Relaxed structures from a DFT study of these cases:
- MoOF4 adsorbed on a full inhibitor layer of acetic acid (bound by AcOH + OH* → C2H3O2* + H2O; 5.4 per nm²) on amorphous Al2O3 with 7.2 OH per nm²
- the reaction [C2H3O2]* + MoOF4 → F* + [C2H3O2]MoOF3* at a full inhibitor layer of acetic acid (bound by AcOH + OH* → C2H3O2* + H2O; 5.4 per nm²) on amorphous Al2O3 with 7.2 OH per nm²
- the reaction MoOF4 → MoOF3* + F* at a full inhibitor layer of acetic acid (bound by AcOH + OH* → C2H3O2* + H2O; 5.4 per nm²) on amorphous Al2O3 with 7.2 OH per nm²
- the reaction O-H* + MoOF4 → O-MoOF3* + HF at a full inhibitor layer of acetic acid (bound by AcOH + OH* → C2H3O2* + H2O; 5.4 per nm²) on amorphous Al2O3 with 7.2 OH per nm²
- MoOF4 adsorbed on a full inhibitor layer of acetic acid (bound by AcOH + OH* → C2H3O2* + H2O; 5.4 per nm²), less one molecule per cell, on amorphous Al2O3 with 7.2 OH per nm²
- the reaction [C2H3O2]* + MoOF4 → F* + [C2H3O2]MoOF3* at a full inhibitor layer of acetic acid (bound by AcOH + OH* → C2H3O2* + H2O; 5.4 per nm²), less one molecule per cell, on amorphous Al2O3 with 7.2 OH per nm²
- the reaction MoOF4 → MoOF3* + F* at a full inhibitor layer of acetic acid (bound by AcOH + OH* → C2H3O2* + H2O; 5.4 per nm²), less one molecule per cell, on amorphous Al2O3 with 7.2 OH per nm²
- the reaction O-H* + MoOF4 → O-MoOF3* + HF at a full inhibitor layer of acetic acid (bound by AcOH + OH* → C2H3O2* + H2O; 5.4 per nm²), less one molecule per cell, on amorphous Al2O3 with 7.2 OH per nm²

They can include metastable forms and reference structures, such as a clean host or a free molecule. Learned potentials proposed many of the starting structures, and made any amorphous part.

A slab (Al36C12F4H26MoO68), relaxed in r2SCAN+rVV10 with the first 52 atoms held:
147
Lattice="10.3634 0 0 -0.0736 10.699 0 0 0 30" pbc="T T F"
H 0.559 4.656 6
H 9.607 0.713 6.199
H 5.632 10.403 6.731
O 0.467 5.129 6.829
O 9.748 10.666 6.761
H 9.216 6.821 7.071
O 5.081 10.394 7.52
H 5.85 3.325 7.611
H 1.074 0.032 7.696
O 8.667 6.339 7.703
O 9.895 2.857 7.856
O 7.309 9.059 7.923
O 7.394 1.112 8.008
O 5.21 2.731 8.013
O 2.407 3.369 8.13
Al 9.449 4.684 8.081
Al 1.776 5.05 8.104
O 2.843 6.349 8.106
Al 8.641 10.293 8.097
O 1.708 0.529 8.281
Al 1.059 2.227 8.485
Al 5.694 1.061 8.626
O 7.882 4.029 8.639
O 9.609 8.793 8.656
Al 8.473 2.212 8.85
Al 5.698 9.097 8.78
Al 8.071 7.672 8.858
O 3.776 9.044 9.201
Al 3.864 3.176 9.336
O 0.419 4.942 9.326
O 9.387 0.712 9.424
Al 3.141 7.388 9.432
O 4.031 1.361 9.509
O 6.329 7.542 9.528
Al 2.936 10.63 9.5
O 5.972 10.427 9.972
Al 6.879 4.149 10.114
O 0.801 2.328 10.245
O 5.134 4.168 10.174
Al 10.305 8.272 10.16
O 1.593 7.613 10.329
O 9.011 7.104 10.36
O 7.605 2.534 10.503
O 2.728 4.054 10.619
Al 0.226 0.58 10.739
O 4.096 6.629 10.674
Al 0.954 4.024 10.781
O 1.936 10.629 10.955
O 7.274 5.504 11.122
Al 5.875 6.843 11.183
O 9.971 9.604 11.252
Al 4.009 4.947 11.604
Al 5.892 10.145 11.623
Al 8.894 5.91 11.672
O 10.038 4.525 11.908
Al 8.068 1.89 12.083
Al 1.999 7.323 12.114
O 6.401 8.496 12.124
O 9.736 1.285 12.234
O 6.902 0.636 12.526
O 2.44 5.67 12.556
O 5.284 5.94 12.627
O 4.456 10.618 12.563
O 0.329 7.494 12.738
Al 2.576 10.469 12.686
O 4.422 3.644 12.901
Al 10.072 9.141 12.928
O 2.892 8.604 13.033
O 7.701 3.241 13.151
O 2.357 1.475 13.337
O 8.589 5.929 13.413
O 0.885 10.253 13.543
Al 0.443 1.266 13.718
Al 6.061 3.552 13.711
Al 9.487 4.316 13.776
Al 5.64 0.472 13.925
Al 6.941 8.611 13.855
O 8.713 8.582 13.934
Al 3.558 2.526 14.063
O 0.166 2.921 14.237
Al 2.133 5.387 14.28
Al 5.098 6.171 14.335
Al 9.681 6.954 14.435
O 5.32 2.078 14.485
O 0.434 5.529 14.594
O 5.489 7.877 14.594
Al 3.665 8.352 14.663
O 3.422 6.502 14.839
O 6.793 10.17 14.76
O 2.734 3.84 14.974
O 6.107 4.863 14.951
O 4.134 10.254 15.04
O 9.538 0.912 15.245
O 0.474 8.056 15.413
O 8.691 4.005 15.483
H 2.105 3.518 15.663
Al 8.134 10.631 15.82
Al 9.744 2.631 15.879
O 8.434 6.681 15.865
O 3.321 1.365 15.972
Al 7.519 5.155 16.024
O 2.502 8.614 16.048
C 3.838 0.261 16.113
C 1.362 8.098 16.292
H 8.243 7.5 16.367
O 0.923 2.997 16.775
O 8.339 9.175 16.858
O 7.307 0.983 17.004
O 5.789 6.555 17.217
H 4.507 9.407 17.412
C 4.149 10.432 17.454
O 8.918 2.404 17.561
O 7.023 4.796 17.714
H 0.251 6.921 17.684
C 1.125 7.565 17.66
H 5.032 0.378 17.804
C 7.864 1.79 17.833
H 1.296 0.884 18.037
C 1.178 3.015 18.048
C 6.106 5.678 18.028
H 2.005 7.019 17.998
C 8.687 9.305 18.136
H 3.318 10.52 18.151
H 0.981 8.403 18.349
O 9.296 10.278 18.541
O 1.315 4.1 18.633
H 8.526 7.215 18.624
C 1.329 1.705 18.746
H 6.186 2.332 18.995
H 7.135 8.196 19.048
C 8.227 8.186 19.022
C 7.21 1.991 19.154
H 2.255 1.708 19.32
H 4.811 4.695 19.383
C 5.496 5.547 19.385
H 0.509 1.589 19.455
H 4.926 6.434 19.64
H 7.172 1.033 19.676
H 7.756 2.722 19.742
H 8.63 8.306 20.023
H 6.267 5.344 20.127
F 10.265 5.864 20.091
F 2.473 6.023 20.102
Mo 1.256 4.791 20.783
F 0.021 3.405 20.899
F 2.654 3.565 20.914
O 1.22 5.28 22.371

A slab (Al36C12F4H26MoO68), relaxed in r2SCAN+rVV10 with the first 52 atoms held:
147
Lattice="10.3634 0 0 -0.0736 10.699 0 0 0 30" pbc="T T F"
H 0.559 4.656 6
H 9.607 0.713 6.199
H 5.632 10.403 6.731
O 0.467 5.129 6.829
O 9.748 10.666 6.761
H 9.216 6.821 7.071
O 5.081 10.394 7.52
H 5.85 3.325 7.611
H 1.074 0.032 7.696
O 8.667 6.339 7.703
O 9.895 2.857 7.856
O 7.309 9.059 7.923
O 7.394 1.112 8.008
O 5.21 2.731 8.013
O 2.407 3.369 8.13
Al 9.449 4.684 8.081
Al 1.776 5.05 8.104
O 2.843 6.349 8.106
Al 8.641 10.293 8.097
O 1.708 0.529 8.281
Al 1.059 2.227 8.485
Al 5.694 1.061 8.626
O 7.882 4.029 8.639
O 9.609 8.793 8.656
Al 8.473 2.212 8.85
Al 5.698 9.097 8.78
Al 8.071 7.672 8.858
O 3.776 9.044 9.201
Al 3.864 3.176 9.336
O 0.419 4.942 9.326
O 9.387 0.712 9.424
Al 3.141 7.388 9.432
O 4.031 1.361 9.509
O 6.329 7.542 9.528
Al 2.936 10.63 9.5
O 5.972 10.427 9.972
Al 6.879 4.149 10.114
O 0.801 2.328 10.245
O 5.134 4.168 10.174
Al 10.305 8.272 10.16
O 1.593 7.613 10.329
O 9.011 7.104 10.36
O 7.605 2.534 10.503
O 2.728 4.054 10.619
Al 0.226 0.58 10.739
O 4.096 6.629 10.674
Al 0.954 4.024 10.781
O 1.936 10.629 10.955
O 7.274 5.504 11.122
Al 5.875 6.843 11.183
O 9.971 9.604 11.252
Al 4.009 4.947 11.604
Al 5.897 10.15 11.625
Al 8.89 5.904 11.669
O 10.041 4.529 11.909
Al 8.076 1.895 12.084
Al 2.01 7.335 12.115
O 6.408 8.497 12.12
O 9.741 1.282 12.235
O 6.912 0.642 12.52
O 2.439 5.679 12.552
O 5.285 5.942 12.627
O 4.462 10.629 12.57
Al 2.58 10.48 12.679
O 0.357 7.516 12.78
O 4.422 3.646 12.898
Al 10.075 9.155 12.933
O 2.91 8.618 13.022
O 7.717 3.258 13.146
O 2.345 1.493 13.299
O 8.6 5.944 13.412
O 0.894 10.255 13.562
Al 0.451 1.274 13.716
Al 6.065 3.562 13.696
Al 9.474 4.318 13.78
Al 6.948 8.605 13.85
Al 5.655 0.48 13.925
O 8.724 8.587 13.94
Al 3.563 2.514 14.069
O 0.145 2.919 14.244
Al 2.128 5.403 14.274
Al 5.094 6.175 14.337
Al 9.694 6.968 14.442
O 5.353 2.089 14.467
O 0.433 5.534 14.615
O 5.488 7.882 14.584
Al 3.672 8.358 14.654
O 6.797 10.161 14.742
O 3.419 6.512 14.836
O 2.716 3.848 14.949
O 6.109 4.868 14.939
O 4.156 10.276 15.074
O 9.522 0.904 15.249
O 8.686 4.021 15.494
H 2.083 3.479 15.604
O 0.416 8.024 15.555
O 3.309 1.451 15.821
Al 8.111 10.633 15.825
Al 9.707 2.62 15.883
O 8.406 6.697 15.862
Al 7.505 5.166 16.021
O 2.489 8.652 15.995
C 3.783 0.342 16.069
H 8.232 7.517 16.367
C 1.329 8.29 16.362
O 0.895 2.931 16.78
O 8.293 9.19 16.883
O 7.24 0.996 16.954
O 5.624 6.51 17.17
C 3.92 10.609 17.475
O 8.855 2.391 17.551
H 0.284 5.221 17.644
H 4.197 9.563 17.555
O 6.958 4.829 17.698
C 7.787 1.789 17.804
C 1.091 8.25 17.836
H 4.81 0.531 17.855
C 1.17 3.318 17.983
C 5.937 5.612 17.957
H 3.116 0.146 18.076
H 0.228 7.634 18.073
H 0.901 9.267 18.191
C 8.495 9.324 18.195
H 1.981 7.883 18.345
C 0.486 4.553 18.483
H 8.336 7.217 18.62
O 2.001 2.694 18.657
O 9.023 10.306 18.673
H 6.093 2.374 18.918
H 9.889 4.25 18.906
H 4.555 4.445 19.05
H 6.897 8.158 18.955
C 7.988 8.174 19.017
C 7.098 1.996 19.102
C 5.184 5.324 19.215
H 1.072 5.038 19.259
H 4.543 6.16 19.483
H 7.001 1.035 19.607
H 7.65 2.692 19.726
H 5.861 5.076 20.031
H 8.301 8.288 20.051
F 4.09 2.129 20.197
F 2.026 0.576 20.27
Mo 2.35 2.313 20.847
F 0.521 2.638 20.877
F 2.642 4.159 20.857
O 2.605 2.025 22.463

A slab (Al36C12F4H26MoO68), relaxed in r2SCAN+rVV10 with the first 52 atoms held:
147
Lattice="10.3634 0 0 -0.0736 10.699 0 0 0 30" pbc="T T F"
H 0.559 4.656 6
H 9.607 0.713 6.199
H 5.632 10.403 6.731
O 0.467 5.129 6.829
O 9.748 10.666 6.761
H 9.216 6.821 7.071
O 5.081 10.394 7.52
H 5.85 3.325 7.611
H 1.074 0.032 7.696
O 8.667 6.339 7.703
O 9.895 2.857 7.856
O 7.309 9.059 7.923
O 7.394 1.112 8.008
O 5.21 2.731 8.013
O 2.407 3.369 8.13
Al 9.449 4.684 8.081
Al 1.776 5.05 8.104
O 2.843 6.349 8.106
Al 8.641 10.293 8.097
O 1.708 0.529 8.281
Al 1.059 2.227 8.485
Al 5.694 1.061 8.626
O 7.882 4.029 8.639
O 9.609 8.793 8.656
Al 8.473 2.212 8.85
Al 5.698 9.097 8.78
Al 8.071 7.672 8.858
O 3.776 9.044 9.201
Al 3.864 3.176 9.336
O 0.419 4.942 9.326
O 9.387 0.712 9.424
Al 3.141 7.388 9.432
O 4.031 1.361 9.509
O 6.329 7.542 9.528
Al 2.936 10.63 9.5
O 5.972 10.427 9.972
Al 6.879 4.149 10.114
O 0.801 2.328 10.245
O 5.134 4.168 10.174
Al 10.305 8.272 10.16
O 1.593 7.613 10.329
O 9.011 7.104 10.36
O 7.605 2.534 10.503
O 2.728 4.054 10.619
Al 0.226 0.58 10.739
O 4.096 6.629 10.674
Al 0.954 4.024 10.781
O 1.936 10.629 10.955
O 7.274 5.504 11.122
Al 5.875 6.843 11.183
O 9.971 9.604 11.252
Al 4.009 4.947 11.604
Al 5.892 10.146 11.623
Al 8.892 5.907 11.67
O 10.038 4.525 11.907
Al 8.07 1.892 12.084
Al 2 7.326 12.115
O 6.398 8.497 12.124
O 9.737 1.287 12.234
O 6.904 0.638 12.524
O 2.441 5.672 12.555
O 5.285 5.94 12.628
O 4.456 10.623 12.563
O 0.335 7.498 12.748
Al 2.576 10.471 12.686
O 4.422 3.645 12.903
Al 10.072 9.144 12.93
O 2.896 8.607 13.033
O 7.703 3.245 13.151
O 2.356 1.478 13.337
O 8.59 5.931 13.411
O 0.886 10.257 13.541
Al 0.444 1.27 13.718
Al 6.061 3.555 13.711
Al 9.479 4.315 13.777
Al 5.644 0.476 13.921
Al 6.939 8.611 13.854
O 8.711 8.583 13.93
Al 3.56 2.525 14.067
O 0.163 2.923 14.239
Al 2.132 5.388 14.278
Al 5.098 6.171 14.335
Al 9.681 6.956 14.434
O 5.324 2.079 14.484
O 0.435 5.532 14.598
O 5.489 7.877 14.595
Al 3.666 8.355 14.664
O 3.421 6.503 14.84
O 6.791 10.172 14.758
O 2.731 3.841 14.973
O 6.105 4.864 14.953
O 4.133 10.255 15.04
O 9.534 0.914 15.243
O 0.457 8.067 15.425
O 8.687 4.007 15.485
H 2.102 3.517 15.66
Al 8.131 10.632 15.82
Al 9.739 2.631 15.881
O 8.431 6.68 15.865
O 3.323 1.372 15.96
Al 7.514 5.157 16.031
O 2.494 8.618 16.039
C 3.836 0.266 16.107
C 1.367 8.071 16.283
H 8.233 7.5 16.361
O 0.92 2.993 16.777
O 8.326 9.172 16.852
O 7.303 0.98 17.006
O 5.82 6.553 17.216
H 4.509 9.418 17.409
C 4.127 10.434 17.454
O 8.911 2.404 17.562
H 0.337 6.762 17.618
C 1.167 7.464 17.626
O 7.028 4.782 17.724
H 4.982 0.396 17.837
C 7.859 1.786 17.835
H 2.081 6.967 17.949
H 1.373 0.883 18.025
C 1.193 3.006 18.046
C 6.125 5.677 18.035
C 8.715 9.299 18.117
H 3.275 10.492 18.128
H 0.958 8.26 18.348
O 9.342 10.27 18.5
O 1.354 4.089 18.631
H 8.578 7.212 18.616
C 1.33 1.695 18.743
H 6.178 2.299 19.008
C 8.28 8.182 19.017
H 7.188 8.186 19.067
C 7.21 1.979 19.16
H 0.451 1.546 19.371
H 2.201 1.712 19.397
H 4.831 4.718 19.412
C 5.517 5.569 19.394
H 4.951 6.463 19.639
H 7.193 1.02 19.681
H 7.747 2.718 19.746
H 8.704 8.309 20.009
H 6.292 5.377 20.136
F 10.273 5.835 20.072
F 2.483 6.015 20.121
Mo 1.265 4.773 20.783
F 0.041 3.375 20.879
F 2.671 3.556 20.93
O 1.203 5.262 22.37

A slab (Al36C12H26O67), relaxed in r2SCAN+rVV10 with the first 52 atoms held:
141
Lattice="10.3634 0 0 -0.0736 10.699 0 0 0 27.5" pbc="T T F"
H 0.559 4.656 6
H 9.607 0.713 6.199
H 5.632 10.403 6.731
O 0.467 5.129 6.829
O 9.748 10.666 6.761
H 9.216 6.821 7.071
O 5.081 10.394 7.52
H 5.85 3.325 7.611
H 1.074 0.032 7.696
O 8.667 6.339 7.703
O 9.895 2.857 7.856
O 7.309 9.059 7.923
O 7.394 1.112 8.008
O 5.21 2.731 8.013
O 2.407 3.369 8.13
Al 9.449 4.684 8.081
Al 1.776 5.05 8.104
O 2.843 6.349 8.106
Al 8.641 10.293 8.097
O 1.708 0.529 8.281
Al 1.059 2.227 8.485
Al 5.694 1.061 8.626
O 7.882 4.029 8.639
O 9.609 8.793 8.656
Al 8.473 2.212 8.85
Al 5.698 9.097 8.78
Al 8.071 7.672 8.858
O 3.776 9.044 9.201
Al 3.864 3.176 9.336
O 0.419 4.942 9.326
O 9.387 0.712 9.424
Al 3.141 7.388 9.432
O 4.031 1.361 9.509
O 6.329 7.542 9.528
Al 2.936 10.63 9.5
O 5.972 10.427 9.972
Al 6.879 4.149 10.114
O 0.801 2.328 10.245
O 5.134 4.168 10.174
Al 10.305 8.272 10.16
O 1.593 7.613 10.329
O 9.011 7.104 10.36
O 7.605 2.534 10.503
O 2.728 4.054 10.619
Al 0.226 0.58 10.739
O 4.096 6.629 10.674
Al 0.954 4.024 10.781
O 1.936 10.629 10.955
O 7.274 5.504 11.122
Al 5.875 6.843 11.183
O 9.971 9.604 11.252
Al 4.009 4.947 11.604
Al 5.891 10.151 11.624
Al 8.891 5.905 11.669
O 10.038 4.526 11.906
Al 8.073 1.896 12.085
Al 2.004 7.33 12.116
O 6.403 8.5 12.12
O 9.737 1.285 12.235
O 6.905 0.643 12.524
O 2.441 5.676 12.549
O 5.285 5.942 12.627
O 4.459 10.621 12.575
Al 2.575 10.475 12.685
O 0.339 7.504 12.756
O 4.428 3.64 12.895
Al 10.074 9.149 12.931
O 2.896 8.612 13.041
O 7.709 3.248 13.156
O 2.355 1.483 13.318
O 8.59 5.931 13.413
O 0.888 10.261 13.543
Al 0.452 1.276 13.717
Al 6.06 3.555 13.706
Al 9.482 4.313 13.78
Al 6.941 8.616 13.849
Al 5.65 0.482 13.926
O 8.714 8.586 13.935
Al 3.555 2.527 14.07
O 0.16 2.926 14.234
Al 2.136 5.385 14.271
Al 5.098 6.175 14.335
Al 9.685 6.957 14.427
O 5.33 2.084 14.487
O 0.438 5.538 14.598
O 5.492 7.884 14.589
Al 3.671 8.356 14.672
O 3.423 6.508 14.832
O 6.801 10.175 14.757
O 2.728 3.847 14.95
O 6.114 4.869 14.944
O 4.141 10.253 15.071
O 9.558 0.92 15.263
O 0.455 8.068 15.439
O 8.707 4.01 15.504
H 2.096 3.542 15.665
Al 8.148 10.638 15.81
O 3.293 1.398 15.898
Al 9.781 2.641 15.907
O 8.434 6.683 15.868
Al 7.521 5.155 16.017
C 3.788 0.292 16.095
O 2.497 8.591 16.059
H 8.226 7.51 16.346
C 1.387 7.998 16.269
O 0.975 3.032 16.74
O 8.353 9.181 16.85
O 7.305 0.972 16.994
O 5.723 6.584 17.171
C 1.243 7.225 17.537
H 4.336 9.479 17.502
C 3.985 10.506 17.48
O 8.896 2.417 17.57
H 2.08 6.528 17.627
H 0.305 6.676 17.552
O 6.955 4.827 17.696
C 7.836 1.802 17.814
H 4.836 0.465 17.877
C 1.585 3.058 17.914
C 5.986 5.671 17.958
O 2.449 3.884 18.149
C 8.726 9.279 18.118
H 3.095 10.628 18.095
H 1.294 7.916 18.383
H 0.845 1.095 18.453
H 8.597 7.169 18.534
O 9.328 10.243 18.553
C 1.174 2.021 18.921
H 6.107 2.352 18.898
H 4.405 4.745 18.997
H 7.207 8.112 19.023
C 8.299 8.121 18.976
C 7.127 2.023 19.106
C 5.22 5.444 19.22
H 0.319 2.404 19.482
H 7.077 1.073 19.642
H 1.992 1.852 19.618
H 4.771 6.375 19.56
H 7.637 2.772 19.703
H 5.851 5.009 19.993
H 8.716 8.219 19.974

A slab (Al36C12F3H25MoO68), relaxed in r2SCAN+rVV10 with the first 52 atoms held:
145
Lattice="10.3634 0 0 -0.0736 10.699 0 0 0 30" pbc="T T F"
H 0.559 4.656 6
H 9.607 0.713 6.199
H 5.632 10.403 6.731
O 0.467 5.129 6.829
O 9.748 10.666 6.761
H 9.216 6.821 7.071
O 5.081 10.394 7.52
H 5.85 3.325 7.611
H 1.074 0.032 7.696
O 8.667 6.339 7.703
O 9.895 2.857 7.856
O 7.309 9.059 7.923
O 7.394 1.112 8.008
O 5.21 2.731 8.013
O 2.407 3.369 8.13
Al 9.449 4.684 8.081
Al 1.776 5.05 8.104
O 2.843 6.349 8.106
Al 8.641 10.293 8.097
O 1.708 0.529 8.281
Al 1.059 2.227 8.485
Al 5.694 1.061 8.626
O 7.882 4.029 8.639
O 9.609 8.793 8.656
Al 8.473 2.212 8.85
Al 5.698 9.097 8.78
Al 8.071 7.672 8.858
O 3.776 9.044 9.201
Al 3.864 3.176 9.336
O 0.419 4.942 9.326
O 9.387 0.712 9.424
Al 3.141 7.388 9.432
O 4.031 1.361 9.509
O 6.329 7.542 9.528
Al 2.936 10.63 9.5
O 5.972 10.427 9.972
Al 6.879 4.149 10.114
O 0.801 2.328 10.245
O 5.134 4.168 10.174
Al 10.305 8.272 10.16
O 1.593 7.613 10.329
O 9.011 7.104 10.36
O 7.605 2.534 10.503
O 2.728 4.054 10.619
Al 0.226 0.58 10.739
O 4.096 6.629 10.674
Al 0.954 4.024 10.781
O 1.936 10.629 10.955
O 7.274 5.504 11.122
Al 5.875 6.843 11.183
O 9.971 9.604 11.252
Al 4.009 4.947 11.604
Al 5.901 10.122 11.622
Al 8.88 5.886 11.666
O 10.025 4.536 11.91
Al 8.139 1.918 12.062
Al 2.079 7.368 12.097
O 9.777 1.304 12.209
O 6.395 8.464 12.154
O 7.006 0.618 12.434
O 2.431 5.684 12.5
O 4.527 10.633 12.647
O 5.266 5.956 12.655
O 4.444 3.582 12.789
O 0.423 7.583 12.805
Al 2.604 10.537 12.767
Al 10.117 9.234 12.932
O 2.876 8.665 13.049
O 7.744 3.272 13.124
O 2.317 1.585 13.238
O 8.601 5.999 13.441
Al 6.053 3.521 13.586
O 0.894 10.322 13.584
Al 0.431 1.327 13.72
Al 5.847 0.558 13.811
Al 9.427 4.319 13.842
Al 7.071 8.548 13.814
O 8.825 8.618 13.983
Al 3.555 2.542 14.065
Al 2.158 5.425 14.223
O 0.102 2.942 14.283
Al 9.836 6.979 14.268
O 5.378 2.067 14.419
Al 5.07 6.082 14.394
O 0.462 5.522 14.536
O 3.402 6.647 14.697
O 6.737 10.084 14.674
O 6.175 7.424 14.841
O 2.936 4.005 14.905
O 6.053 4.693 14.887
Al 3.129 8.422 14.873
O 3.29 10.274 15.032
O 9.267 0.951 15.074
O 8.628 4.013 15.582
O 1.487 8.182 15.565
O 3.282 1.653 15.754
Al 9.617 2.54 15.898
H 2.723 3.985 15.899
Al 8.12 10.487 15.903
C 3.403 0.447 16.006
O 9.899 7.378 16.098
F 4.394 8.452 16.234
Al 7.14 4.558 16.267
C 0.679 7.767 16.457
F 4.903 6.068 16.621
O 7.233 8.892 16.724
O 1.021 0.072 16.767
Mo 6.211 7.523 16.85
O 7.094 0.827 16.943
O 0.722 2.943 16.852
O 7.402 6.24 16.944
O 2.196 4.51 17.323
O 9.257 10.069 17.282
C 3.755 0.075 17.406
H 4.849 0.058 17.461
O 6.27 3.727 17.535
O 8.726 2.19 17.567
C 1.11 3.946 17.55
C 0.077 10.525 17.587
H 3.304 9.805 17.706
C 7.7 1.515 17.832
H 1.709 6.728 17.922
C 1.112 7.649 17.867
H 3.38 0.862 18.054
H 1.753 8.48 18.149
H 9.796 5.062 18.229
H 0.255 7.563 18.529
F 5.527 7.795 18.537
C 0.218 4.432 18.659
C 6.098 4.196 18.768
H 4.036 4.615 18.857
H 4.393 2.922 19.038
C 0.37 0.045 19.065
H 10.072 3.602 19.143
C 7.236 1.405 19.242
H 1.43 0.004 19.31
H 0.009 1.049 19.303
H 6.152 1.319 19.279
C 4.735 3.916 19.325
O 6.959 4.81 19.368
H 0.781 5.019 19.381
H 7.654 0.471 19.63
H 10.098 10.03 19.665
H 7.588 2.238 19.845
H 4.725 4.047 20.404

A slab (Al36C12H26O67), relaxed in r2SCAN+rVV10 with the first 52 atoms held:
141
Lattice="10.3634 0 0 -0.0736 10.699 0 0 0 27.5" pbc="T T F"
H 0.559 4.656 6
H 9.607 0.713 6.199
H 5.632 10.403 6.731
O 0.467 5.129 6.829
O 9.748 10.666 6.761
H 9.216 6.821 7.071
O 5.081 10.394 7.52
H 5.85 3.325 7.611
H 1.074 0.032 7.696
O 8.667 6.339 7.703
O 9.895 2.857 7.856
O 7.309 9.059 7.923
O 7.394 1.112 8.008
O 5.21 2.731 8.013
O 2.407 3.369 8.13
Al 9.449 4.684 8.081
Al 1.776 5.05 8.104
O 2.843 6.349 8.106
Al 8.641 10.293 8.097
O 1.708 0.529 8.281
Al 1.059 2.227 8.485
Al 5.694 1.061 8.626
O 7.882 4.029 8.639
O 9.609 8.793 8.656
Al 8.473 2.212 8.85
Al 5.698 9.097 8.78
Al 8.071 7.672 8.858
O 3.776 9.044 9.201
Al 3.864 3.176 9.336
O 0.419 4.942 9.326
O 9.387 0.712 9.424
Al 3.141 7.388 9.432
O 4.031 1.361 9.509
O 6.329 7.542 9.528
Al 2.936 10.63 9.5
O 5.972 10.427 9.972
Al 6.879 4.149 10.114
O 0.801 2.328 10.245
O 5.134 4.168 10.174
Al 10.305 8.272 10.16
O 1.593 7.613 10.329
O 9.011 7.104 10.36
O 7.605 2.534 10.503
O 2.728 4.054 10.619
Al 0.226 0.58 10.739
O 4.096 6.629 10.674
Al 0.954 4.024 10.781
O 1.936 10.629 10.955
O 7.274 5.504 11.122
Al 5.875 6.843 11.183
O 9.971 9.604 11.252
Al 4.009 4.947 11.604
Al 5.903 10.136 11.628
Al 8.888 5.903 11.665
O 10.041 4.531 11.907
Al 8.069 1.898 12.089
Al 2.004 7.33 12.117
O 6.394 8.481 12.143
O 9.737 1.287 12.23
O 6.91 0.637 12.524
O 2.44 5.677 12.562
O 5.291 5.93 12.616
O 4.462 10.62 12.565
Al 2.583 10.479 12.683
O 0.348 7.52 12.768
O 4.41 3.664 12.935
Al 10.077 9.168 12.927
O 2.904 8.606 13.032
O 7.697 3.256 13.155
O 2.352 1.493 13.308
O 8.591 5.941 13.405
O 0.898 10.261 13.557
Al 0.445 1.281 13.711
Al 6.057 3.559 13.724
Al 9.493 4.327 13.782
Al 5.65 0.474 13.918
Al 6.943 8.573 13.887
O 8.72 8.616 13.91
Al 3.547 2.519 14.095
O 0.162 2.933 14.234
Al 2.117 5.385 14.286
Al 5.075 6.154 14.309
Al 9.689 6.991 14.408
O 5.337 2.079 14.48
O 0.42 5.546 14.598
O 5.476 7.846 14.624
Al 3.651 8.339 14.669
O 6.771 10.142 14.751
O 3.415 6.488 14.851
O 2.704 3.842 14.991
O 6.102 4.883 14.977
O 4.12 10.254 15.059
O 9.503 0.923 15.201
O 8.703 4.007 15.497
O 0.397 8.031 15.525
H 2.067 3.503 15.674
O 8.311 6.771 15.744
Al 8.113 10.637 15.789
O 3.307 1.421 15.86
Al 9.742 2.608 15.889
Al 7.549 5.175 16
O 2.47 8.613 16.021
C 3.779 0.301 16.075
C 1.286 8.295 16.362
H 8.419 7.325 16.53
O 0.926 2.9 16.785
O 7.198 1.024 16.892
O 8.511 9.414 16.997
O 8.802 2.414 17.547
H 4.4 9.557 17.516
C 3.924 10.531 17.47
O 6.9 5.142 17.647
C 7.696 1.86 17.722
C 1.382 2.222 17.825
C 0.974 8.31 17.818
H 4.649 0.573 17.938
H 3.239 3.278 17.907
O 6.643 8.61 17.935
H 0.172 7.61 18.047
C 7.732 9.138 18.044
H 2.973 10.546 18.004
O 0.975 1.118 18.138
H 0.637 9.322 18.064
H 1.869 8.093 18.398
H 6.027 2.773 18.619
C 2.449 2.959 18.59
O 8.628 6.215 18.579
C 7.502 5.746 18.653
C 6.888 2.18 18.936
H 2.012 3.861 19.024
H 8.974 10.367 19.313
H 6.519 1.261 19.39
H 2.857 2.331 19.378
C 8.348 9.476 19.374
H 7.475 2.757 19.646
H 8.988 8.635 19.654
H 6.06 6.766 19.777
C 6.662 5.861 19.893
H 5.983 5.017 20
H 7.574 9.578 20.132
H 7.293 5.972 20.771
